Relaxed point defects in BaZn2Sb2 (Pnma)

Each is one defect in a periodic cell, named by the atoms that it adds and removes. Nearby atoms may have rearranged, and its site needn't be the most stable one. Unless it was free, the lattice is the bulk crystal's, which may come from another functional.

Ba in place of one Sb atom (Ba13Sb23Zn24, charge -1), relaxed in r2SCAN+rVV10:
60
Lattice="-10.5227 0 0 0 0 -11.5771 0 -13.485 0" pbc="T T T"
Zn -4.507 -12.276 -11.567
Sb -1.723 -12.312 -11.189
Sb -1.537 -7.853 -11.183
Sb -1.575 -3.316 -11.162
Zn -4.259 -7.989 -11.017
Zn -4.292 -3.301 -11.006
Zn -0.497 -10.137 -10.285
Zn -0.502 -1.031 -10.288
Zn -0.584 -5.581 -10.225
Sb -4.893 -5.665 -9.765
Sb -4.893 -10.209 -9.551
Ba -7.821 -7.943 -9.548
Ba -7.851 -3.391 -9.482
Ba -7.747 -12.424 -9.419
Sb -4.873 -1.261 -9.331
Ba -2.657 -7.855 -7.882
Ba -2.662 -12.341 -7.848
Ba -2.604 -3.407 -7.818
Sb -10.211 -10.138 -7.723
Sb -10.256 -5.676 -7.723
Sb -10.208 -1.158 -7.712
Zn -5.762 -5.617 -7.254
Zn -5.85 -10.132 -7.069
Zn -5.918 -1.182 -6.932
Zn -9.513 -12.368 -6.371
Zn -9.539 -7.853 -6.375
Zn -9.593 -3.486 -6.377
Sb -6.85 -7.802 -6.228
Sb -6.904 -3.507 -6.149
Sb -6.886 -12.362 -6.014
Sb -3.675 -10.051 -5.399
Sb -3.73 -5.614 -5.38
Sb -3.653 -1.146 -5.397
Zn -1.035 -10.04 -5.292
Zn -1.072 -5.645 -5.319
Zn -1.043 -1.174 -5.294
Zn -4.709 -7.86 -4.372
Zn -4.654 -3.339 -4.367
Zn -3.723 -12.338 -3.952
Ba -8.341 -1.401 -4.041
Sb -0.335 -12.345 -3.909
Ba -8.157 -9.833 -3.93
Sb -0.353 -7.785 -3.885
Sb -0.427 -3.454 -3.886
Ba -7.863 -5.647 -3.648
Ba -6.541 -12.533 -2.435
Ba -2.597 -10.01 -2.091
Ba -2.726 -5.573 -2.023
Ba -2.573 -1.137 -2.048
Sb -5.596 -7.748 -1.865
Sb -5.653 -3.111 -1.9
Zn -9.891 -7.94 -1.357
Zn -9.952 -3.389 -1.362
Zn -10.078 -12.402 -1.297
Zn -5.867 -10.137 -0.556
Zn -6.241 -5.442 -0.575
Sb -8.72 -10.222 -0.49
Sb -8.751 -1.131 -0.459
Sb -8.92 -5.646 -0.379
Zn -5.861 -0.963 -0.139

Ba in place of one Sb atom (Ba13Sb23Zn24, charge +2, atomic moments summing to 0.4 μB), loosely relaxed in r2SCAN+rVV10:
60
Lattice="-10.5227 0 0 0 0 -11.5771 0 -13.485 0" pbc="T T T"
Zn -4.624 -12.355 -11.288
Sb -1.825 -12.336 -11.204
Sb -1.533 -7.819 -11.096
Sb -1.528 -3.396 -11.087
Zn -4.232 -7.916 -10.999
Zn -4.219 -3.3 -10.978
Zn -0.63 -10.157 -10.232
Zn -0.64 -1.046 -10.241
Zn -0.487 -5.609 -10.123
Sb -4.954 -5.624 -9.736
Sb -4.987 -10.134 -9.579
Sb -5.011 -1.094 -9.594
Ba -7.945 -12.394 -9.47
Ba -7.918 -7.908 -9.529
Ba -7.917 -3.382 -9.539
Ba -2.746 -12.378 -7.911
Ba -2.703 -7.852 -7.806
Ba -2.727 -3.393 -7.779
Sb -10.351 -10.093 -7.71
Sb -10.371 -1.153 -7.709
Sb -10.311 -5.617 -7.596
Zn -5.791 -5.627 -7.211
Zn -5.889 -10.211 -7.07
Zn -5.88 -1.03 -7.067
Zn -9.643 -12.365 -6.505
Zn -9.491 -7.846 -6.398
Zn -9.485 -3.381 -6.397
Sb -6.815 -7.858 -6.233
Sb -6.805 -3.384 -6.241
Sb -7.064 -12.366 -6.108
Sb -3.737 -10.132 -5.308
Zn -1.049 -10.049 -5.291
Sb -3.793 -5.622 -5.285
Zn -1.065 -1.186 -5.282
Sb -3.765 -1.085 -5.276
Zn -1.145 -5.621 -5.222
Zn -2.672 -12.347 -4.322
Zn -4.786 -7.888 -4.308
Zn -4.774 -3.36 -4.313
Sb -0.103 -12.364 -3.903
Ba -8.171 -9.886 -3.865
Sb -0.285 -7.799 -3.924
Sb -0.292 -3.433 -3.933
Ba -8.135 -1.33 -3.834
Ba -7.787 -5.607 -3.71
Ba -5.494 -12.295 -3.087
Ba -2.378 -9.93 -1.988
Ba -2.687 -5.598 -1.981
Ba -2.367 -1.285 -1.982
Sb -5.588 -8.039 -1.798
Sb -5.565 -3.251 -1.801
Zn -9.972 -7.879 -1.368
Zn -9.98 -3.401 -1.375
Zn -10.134 -12.389 -1.253
Sb -8.903 -10.192 -0.463
Zn -6.283 -5.646 -0.515
Sb -8.91 -1.102 -0.459
Zn -6.206 -10.33 -0.387
Sb -8.937 -5.641 -0.429
Zn -6.214 -0.92 -0.442

Zn in place of one Sb atom (Ba12Sb23Zn25, charge +1), loosely relaxed in r2SCAN+rVV10:
60
Lattice="-10.5227 0 0 0 0 -11.5771 0 -13.485 0" pbc="T T T"
Sb -1.735 -12.341 -11.199
Sb -1.489 -7.882 -11.159
Zn -4.48 -12.337 -11.141
Sb -1.514 -3.35 -11.133
Zn -4.178 -7.897 -11.026
Zn -4.193 -3.336 -11.022
Zn -0.549 -10.169 -10.214
Zn -0.524 -5.616 -10.174
Zn -0.571 -1.047 -10.212
Sb -4.935 -5.636 -9.743
Sb -5 -1.137 -9.676
Sb -4.963 -10.096 -9.649
Ba -7.957 -3.38 -9.553
Ba -7.938 -12.388 -9.499
Ba -7.965 -7.895 -9.546
Ba -2.766 -12.359 -7.835
Ba -2.675 -7.877 -7.807
Ba -2.702 -3.355 -7.795
Sb -10.277 -10.135 -7.685
Sb -10.299 -1.093 -7.68
Sb -10.296 -5.617 -7.643
Zn -5.755 -5.584 -7.208
Zn -5.784 -10.076 -7.148
Zn -5.763 -1.101 -7.149
Zn -9.482 -12.352 -6.375
Zn -9.49 -7.863 -6.393
Zn -9.496 -3.345 -6.412
Sb -6.828 -7.816 -6.256
Sb -6.833 -3.359 -6.26
Sb -6.827 -12.338 -6.243
Sb -3.718 -10.17 -5.316
Sb -3.711 -5.628 -5.303
Sb -3.726 -1.091 -5.299
Zn -1.049 -10.163 -5.233
Zn -1.043 -5.634 -5.189
Zn -1.06 -1.119 -5.229
Zn -4.717 -7.904 -4.369
Zn -4.73 -3.366 -4.366
Zn -4.905 -12.366 -4.2
Sb -0.231 -3.362 -3.958
Sb -0.234 -12.373 -3.948
Sb -0.244 -7.895 -3.95
Ba -7.79 -10.105 -3.799
Ba -7.787 -1.124 -3.76
Ba -7.803 -5.609 -3.748
Ba -2.582 -10.086 -2.096
Ba -2.543 -1.149 -2.088
Ba -2.569 -5.609 -2.02
Zn -5.518 -12.379 -1.869
Sb -5.542 -7.923 -1.832
Sb -5.548 -3.298 -1.835
Zn -10.087 -12.379 -1.404
Zn -9.904 -7.924 -1.439
Zn -9.957 -3.376 -1.43
Zn -6.162 -10.294 -0.517
Sb -8.875 -10.214 -0.476
Sb -8.949 -5.643 -0.459
Zn -6.292 -5.626 -0.541
Sb -8.937 -1.09 -0.472
Zn -6.235 -0.953 -0.55

Zn in place of one Sb atom (Ba12Sb23Zn25, charge +3), relaxed in r2SCAN+rVV10:
60
Lattice="-10.5227 0 0 0 0 -11.5771 0 -13.485 0" pbc="T T T"
Sb -1.535 -12.325 -11.128
Sb -1.537 -7.873 -11.08
Sb -1.555 -3.311 -11.099
Zn -4.186 -12.325 -10.995
Zn -4.21 -7.863 -11.019
Zn -4.229 -3.396 -11.027
Zn -0.477 -1.074 -10.16
Zn -0.438 -10.108 -10.132
Zn -0.566 -5.589 -10.147
Sb -4.989 -10.144 -9.657
Sb -5.017 -5.632 -9.746
Sb -4.958 -1.105 -9.709
Ba -7.946 -12.379 -9.569
Ba -7.944 -7.881 -9.563
Ba -7.978 -3.418 -9.574
Ba -2.629 -12.347 -7.836
Ba -2.679 -7.842 -7.81
Ba -2.654 -3.378 -7.811
Sb -10.156 -10.199 -7.569
Sb -10.277 -5.628 -7.634
Sb -10.246 -1.084 -7.609
Zn -5.881 -1.146 -7.254
Zn -5.736 -5.597 -7.214
Zn -5.796 -10.114 -7.14
Zn -9.473 -7.867 -6.37
Zn -9.522 -3.361 -6.379
Zn -9.2 -12.431 -6.342
Zn -6.601 -12.364 -6.303
Sb -6.814 -7.862 -6.251
Sb -6.869 -3.38 -6.272
Sb -3.867 -1.075 -5.372
Sb -3.723 -10.115 -5.335
Sb -3.743 -5.616 -5.318
Zn -1.023 -10.165 -5.215
Zn -1.075 -5.631 -5.215
Zn -1.117 -1.054 -5.248
Zn -4.794 -7.868 -4.361
Zn -4.831 -3.384 -4.399
Zn -4.587 -12.317 -4.241
Sb -0.14 -12.372 -4.014
Sb -0.309 -7.886 -3.964
Sb -0.366 -3.325 -3.988
Ba -7.831 -10.096 -3.765
Ba -7.884 -5.628 -3.768
Ba -7.828 -1.143 -3.766
Ba -2.574 -10.067 -2.021
Ba -2.575 -5.592 -2.014
Ba -2.605 -1.113 -2.004
Sb -5.569 -12.35 -1.854
Sb -5.541 -3.391 -1.85
Sb -5.543 -7.852 -1.82
Zn -10.032 -3.368 -1.469
Zn -10.017 -12.395 -1.427
Zn -10.033 -7.919 -1.43
Zn -6.373 -5.616 -0.56
Sb -8.967 -10.15 -0.47
Zn -6.301 -10.107 -0.511
Sb -9.059 -5.639 -0.496
Zn -6.298 -1.155 -0.546
Sb -8.971 -1.15 -0.477

Zn in place of one Sb atom (Ba12Sb23Zn25, charge -1), loosely relaxed in r2SCAN+rVV10:
60
Lattice="-10.5227 0 0 0 0 -11.5771 0 -13.485 0" pbc="T T T"
Sb -1.735 -12.338 -11.201
Sb -1.581 -7.863 -11.165
Sb -1.574 -3.331 -11.164
Zn -4.488 -12.383 -11.109
Zn -4.27 -7.93 -11.032
Zn -4.26 -3.34 -11.025
Zn -0.571 -10.134 -10.23
Zn -0.587 -5.597 -10.191
Zn -0.567 -1.052 -10.237
Sb -4.945 -5.64 -9.705
Sb -4.983 -10.132 -9.624
Sb -4.979 -1.164 -9.614
Ba -7.882 -12.381 -9.516
Ba -7.911 -7.906 -9.528
Ba -7.922 -3.383 -9.527
Ba -2.761 -12.365 -7.849
Ba -2.692 -7.881 -7.837
Ba -2.683 -3.36 -7.836
Sb -10.272 -10.137 -7.69
Sb -10.277 -5.625 -7.678
Sb -10.267 -1.111 -7.693
Zn -5.818 -5.608 -7.185
Zn -5.813 -10.08 -7.126
Zn -5.817 -1.148 -7.119
Zn -9.506 -12.361 -6.356
Zn -9.542 -7.87 -6.354
Zn -9.545 -3.366 -6.357
Sb -6.844 -12.356 -6.207
Sb -6.874 -7.835 -6.199
Sb -6.88 -3.389 -6.192
Sb -3.682 -5.626 -5.361
Sb -3.709 -10.143 -5.33
Sb -3.695 -1.11 -5.345
Zn -1.036 -10.126 -5.222
Zn -1.009 -5.621 -5.213
Zn -1.025 -1.108 -5.226
Zn -4.703 -7.874 -4.372
Zn -4.689 -3.376 -4.373
Zn -4.841 -12.378 -4.207
Sb -0.254 -12.352 -3.911
Sb -0.28 -7.873 -3.892
Sb -0.284 -3.354 -3.894
Ba -7.78 -10.112 -3.713
Ba -7.86 -5.62 -3.691
Ba -7.778 -1.115 -3.724
Ba -2.683 -10.086 -2.087
Ba -2.659 -1.112 -2.101
Ba -2.627 -5.597 -2.044
Zn -5.451 -12.336 -1.861
Sb -5.601 -7.836 -1.857
Sb -5.581 -3.339 -1.858
Zn -10.03 -12.383 -1.368
Zn -9.929 -7.915 -1.373
Zn -9.946 -3.362 -1.373
Zn -6.102 -10.3 -0.644
Zn -6.272 -5.59 -0.556
Zn -6.098 -0.917 -0.625
Sb -8.881 -10.182 -0.436
Sb -8.948 -5.635 -0.402
Sb -8.867 -1.094 -0.443

Zn in place of one Sb atom (Ba12Sb23Zn25, charge -3), relaxed in r2SCAN+rVV10:
60
Lattice="-10.5227 0 0 0 0 -11.5771 0 -13.485 0" pbc="T T T"
Sb -1.558 -7.845 -11.201
Sb -1.57 -3.359 -11.191
Sb -1.583 -12.338 -11.114
Zn -4.228 -7.936 -11.079
Zn -4.236 -3.384 -11.075
Zn -4.265 -12.401 -10.992
Zn -0.54 -10.087 -10.17
Zn -0.557 -5.602 -10.204
Zn -0.547 -1.111 -10.165
Sb -4.96 -10.121 -9.665
Sb -4.928 -5.667 -9.709
Sb -4.965 -1.204 -9.656
Ba -7.927 -7.922 -9.501
Ba -7.925 -3.376 -9.503
Ba -7.862 -12.388 -9.298
Ba -2.69 -3.358 -7.854
Ba -2.745 -12.404 -7.824
Ba -2.694 -7.941 -7.85
Sb -10.257 -5.634 -7.681
Sb -10.281 -10.145 -7.642
Sb -10.267 -1.128 -7.641
Zn -5.861 -5.562 -7.193
Zn -6.039 -10.239 -7.143
Zn -5.955 -0.869 -7.109
Zn -9.522 -7.885 -6.355
Zn -9.499 -3.375 -6.357
Zn -9.296 -12.346 -6.229
Zn -6.86 -12.313 -6.192
Sb -6.846 -7.8 -6.238
Sb -6.822 -3.315 -6.238
Sb -3.724 -10.221 -5.369
Sb -3.662 -5.662 -5.397
Sb -3.664 -1.14 -5.346
Zn -1.058 -10.122 -5.22
Zn -0.989 -5.606 -5.22
Zn -1.006 -1.102 -5.209
Zn -5.058 -12.433 -4.545
Zn -4.704 -7.936 -4.484
Zn -4.688 -3.397 -4.449
Sb -0.334 -12.339 -3.857
Sb -0.276 -7.854 -3.897
Sb -0.237 -3.356 -3.892
Ba -7.78 -10.187 -3.84
Ba -7.844 -5.6 -3.751
Ba -7.808 -1.003 -3.837
Ba -2.618 -10.126 -2.082
Ba -2.592 -5.594 -2.092
Ba -2.599 -1.056 -2.068
Sb -5.47 -12.329 -1.86
Sb -5.539 -7.831 -1.934
Sb -5.556 -3.318 -1.92
Zn -9.971 -12.37 -1.379
Zn -9.906 -7.9 -1.399
Zn -9.905 -3.377 -1.38
Zn -6.224 -5.583 -0.56
Zn -6.23 -10.111 -0.533
Zn -6.241 -1.057 -0.522
Sb -8.901 -10.15 -0.406
Sb -8.889 -5.641 -0.4
Sb -8.913 -1.113 -0.398

Zn in place of one Sb atom (Ba12Sb23Zn25, charge +2, atomic moments summing to 0.4 μB), loosely relaxed in r2SCAN+rVV10:
60
Lattice="-10.5227 0 0 0 0 -11.5771 0 -13.485 0" pbc="T T T"
Sb -1.533 -12.317 -11.111
Sb -1.524 -7.87 -11.075
Sb -1.537 -3.314 -11.099
Zn -4.186 -12.34 -10.992
Zn -4.184 -7.863 -11.02
Zn -4.198 -3.404 -11.049
Zn -0.542 -5.584 -10.157
Zn -0.464 -1.068 -10.151
Zn -0.432 -10.108 -10.116
Sb -4.97 -10.129 -9.685
Sb -4.999 -5.64 -9.745
Sb -4.946 -1.149 -9.747
Ba -7.96 -7.884 -9.564
Ba -7.986 -3.417 -9.577
Ba -7.905 -12.403 -9.525
Ba -2.708 -12.341 -7.835
Ba -2.695 -7.839 -7.811
Ba -2.69 -3.358 -7.813
Sb -10.148 -10.2 -7.558
Sb -10.267 -5.621 -7.637
Sb -10.234 -1.065 -7.593
Zn -5.879 -1.062 -7.292
Zn -5.787 -10.151 -7.174
Zn -5.748 -5.588 -7.211
Zn -9.474 -7.864 -6.368
Zn -9.513 -3.349 -6.381
Zn -9.189 -12.409 -6.28
Zn -6.627 -12.374 -6.266
Sb -6.814 -7.876 -6.272
Sb -6.862 -3.34 -6.297
Sb -3.734 -10.14 -5.329
Sb -3.74 -5.622 -5.317
Sb -3.88 -1.063 -5.349
Zn -1.04 -10.176 -5.208
Zn -1.073 -5.633 -5.212
Zn -1.139 -1.06 -5.24
Zn -4.789 -7.885 -4.383
Zn -4.839 -3.381 -4.417
Zn -4.777 -12.313 -4.289
Sb -0.205 -12.381 -3.973
Sb -0.315 -7.891 -3.955
Sb -0.362 -3.329 -3.978
Ba -7.797 -10.126 -3.762
Ba -7.855 -5.634 -3.778
Ba -7.791 -1.124 -3.774
Ba -2.578 -10.084 -2.02
Ba -2.55 -5.596 -2.014
Ba -2.603 -1.095 -2.005
Sb -5.538 -3.381 -1.866
Sb -5.551 -12.351 -1.823
Sb -5.523 -7.845 -1.836
Zn -10.035 -3.375 -1.451
Zn -10.029 -12.395 -1.415
Zn -10.025 -7.929 -1.426
Zn -6.359 -5.619 -0.567
Zn -6.305 -1.157 -0.558
Sb -8.955 -10.159 -0.461
Zn -6.295 -10.103 -0.533
Sb -9.027 -5.649 -0.503
Sb -8.967 -1.147 -0.471

Zn in place of one Sb atom (Ba12Sb23Zn25, charge -2, atomic moments summing to 0.4 μB), relaxed in r2SCAN+rVV10:
60
Lattice="-10.5227 0 0 0 0 -11.5771 0 -13.485 0" pbc="T T T"
Zn -4.432 -12.371 -11.223
Sb -1.672 -12.34 -11.152
Sb -1.605 -7.859 -11.171
Sb -1.604 -3.331 -11.172
Zn -4.288 -7.934 -11.032
Zn -4.287 -3.342 -11.029
Zn -0.559 -10.111 -10.218
Zn -0.616 -5.594 -10.191
Zn -0.556 -1.079 -10.219
Sb -4.953 -5.647 -9.693
Sb -4.974 -10.15 -9.643
Sb -4.965 -1.146 -9.637
Ba -7.886 -12.386 -9.531
Ba -7.898 -7.921 -9.514
Ba -7.901 -3.367 -9.515
Ba -2.761 -12.361 -7.869
Ba -2.692 -7.89 -7.851
Ba -2.688 -3.344 -7.851
Sb -10.277 -10.125 -7.678
Sb -10.258 -5.627 -7.684
Sb -10.274 -1.128 -7.678
Zn -5.818 -5.616 -7.169
Zn -5.81 -10.086 -7.14
Zn -5.81 -1.155 -7.139
Zn -9.5 -12.364 -6.362
Zn -9.54 -7.874 -6.339
Zn -9.539 -3.369 -6.344
Sb -6.844 -12.365 -6.237
Sb -6.871 -7.849 -6.183
Sb -6.871 -3.392 -6.173
Sb -3.664 -5.618 -5.368
Sb -3.689 -1.115 -5.36
Sb -3.699 -10.124 -5.349
Zn -1.031 -10.12 -5.215
Zn -0.992 -5.619 -5.214
Zn -1.026 -1.11 -5.214
Zn -4.698 -7.863 -4.377
Zn -4.683 -3.375 -4.371
Zn -4.81 -12.375 -4.216
Sb -0.245 -12.351 -3.906
Sb -0.282 -7.871 -3.881
Sb -0.282 -3.353 -3.881
Ba -7.745 -10.164 -3.691
Ba -7.863 -5.626 -3.68
Ba -7.762 -1.081 -3.699
Ba -2.728 -10.141 -2.073
Ba -2.713 -1.04 -2.076
Ba -2.64 -5.59 -2.048
Zn -5.491 -12.336 -1.917
Sb -5.599 -7.838 -1.863
Sb -5.602 -3.33 -1.861
Zn -10.014 -12.382 -1.35
Zn -9.943 -7.915 -1.362
Zn -9.953 -3.368 -1.36
Zn -6.13 -10.33 -0.668
Zn -6.269 -5.593 -0.556
Zn -6.132 -0.874 -0.645
Sb -8.886 -10.159 -0.409
Sb -8.948 -5.64 -0.382
Sb -8.883 -1.119 -0.414
